Relaxed structures: Fm-3m Pb(100) on P63/mmc TiSe(10-10)

4 cells of Pb(100) on 2 of TiSe(10-10), with [01-1] along [0001]; the film is strained by −2.7% and −3.8% in the plane and +5.8% along its normal. The learned potential PET-MAD placed the film on the substrate, for up to three pairs of terminations. DFT then relaxed up to 6 Å on each side of the interface, with the rest of the substrate held and the rest of the film rigid, and the same atoms of each slab alone.

The interface (Pb20Se16Ti16), relaxed in r2SCAN+rVV10:
52
Lattice="0 6.7532 0 -6.8294 0 0 0 0 38.4" pbc="T T F"
Se -3.416 1.687 7.343
Se -0.001 1.687 7.343
Ti -5.125 0.195 8.624
Ti -1.71 0.195 8.624
Ti -5.123 3.178 8.622
Ti -1.709 3.178 8.622
Se -3.416 5.065 9.208
Se -0.001 5.065 9.208
Se -5.126 1.69 10.533
Se -1.712 1.69 10.533
Ti -3.418 3.418 11.329
Ti -0.003 3.418 11.329
Ti -3.418 6.711 11.326
Ti -0.003 6.711 11.326
Se -5.124 5.067 12.336
Se -1.709 5.067 12.336
Se -0.009 1.648 13.37
Se -3.426 1.735 13.368
Ti -5.215 3.378 14.32
Ti -1.802 6.752 14.315
Ti -5.047 0.045 14.515
Ti -1.635 3.333 14.516
Se -3.422 5.011 15.281
Se -0.006 5.124 15.285
Se -1.701 1.553 16.395
Se -5.11 1.824 16.411
Ti -0.218 3.441 17.174
Ti -3.626 6.681 17.158
Ti -3.167 3.424 17.264
Ti -6.594 6.708 17.258
Se -5.104 4.891 18.313
Se -1.701 5.249 18.299
Pb -0.008 1.978 19.823
Pb -3.336 2.149 20.036
Pb -5.076 6.237 20.915
Pb -1.641 6.214 21.068
Pb -6.756 3.685 22.49
Pb -3.392 3.78 22.923
Pb -6.759 0.647 23.732
Pb -3.347 0.594 23.709
Pb -5.047 2.311 25.998
Pb -1.633 2.311 25.998
Pb -5.047 5.688 25.998
Pb -1.633 5.688 25.998
Pb -6.762 0.618 28.724
Pb -3.347 0.618 28.724
Pb -6.762 3.995 28.724
Pb -3.347 3.995 28.724
Pb -5.05 2.307 31.238
Pb -1.635 2.307 31.238
Pb -5.05 5.683 31.238
Pb -1.635 5.683 31.238

The strained slab of Fm-3m Pb(100) alone (Pb20), relaxed in r2SCAN+rVV10:
20
Lattice="0 6.7532 0 -6.8294 0 0 0 0 24" pbc="T T F"
Pb -5.06 2.629 6.837
Pb -1.645 2.629 6.837
Pb -5.06 6.005 6.837
Pb -1.645 6.005 6.837
Pb -6.771 0.94 9.318
Pb -3.356 0.94 9.318
Pb -6.771 4.316 9.318
Pb -3.356 4.316 9.318
Pb -5.057 2.629 11.992
Pb -1.643 2.629 11.992
Pb -5.057 6.006 11.992
Pb -1.643 6.006 11.992
Pb -6.772 0.936 14.719
Pb -3.357 0.936 14.719
Pb -6.772 4.313 14.719
Pb -3.357 4.313 14.719
Pb -5.059 2.625 17.233
Pb -1.645 2.625 17.233
Pb -5.059 6.001 17.233
Pb -1.645 6.001 17.233
